Relaxed crystal structures

ZnGeP2 (Pna21), relaxed in HSE06:
{"group": "Pna2_1", "cell": {"a": 6.608, "b": 7.715, "c": 6.322}, "sites": [["Zn", "4a", 0.0881, 0.1242, 0], ["Ge", "4a", 0.0771, 0.6264, -0.0015], ["P", "4a", 0.0752, 0.6225, 0.3691], ["P", "4a", 0.09, 0.1271, 0.3774]]}

ZnSnP2 (Pna21), relaxed in HSE06:
{"group": "Pna2_1", "cell": {"a": 6.922, "b": 8.003, "c": 6.583}, "sites": [["Zn", "4a", 0.0862, 0.1248, 0], ["Sn", "4a", 0.0829, 0.6253, -0.0007], ["P", "4a", 0.0867, 0.6341, 0.3823], ["P", "4a", 0.0778, 0.1159, 0.3651]]}
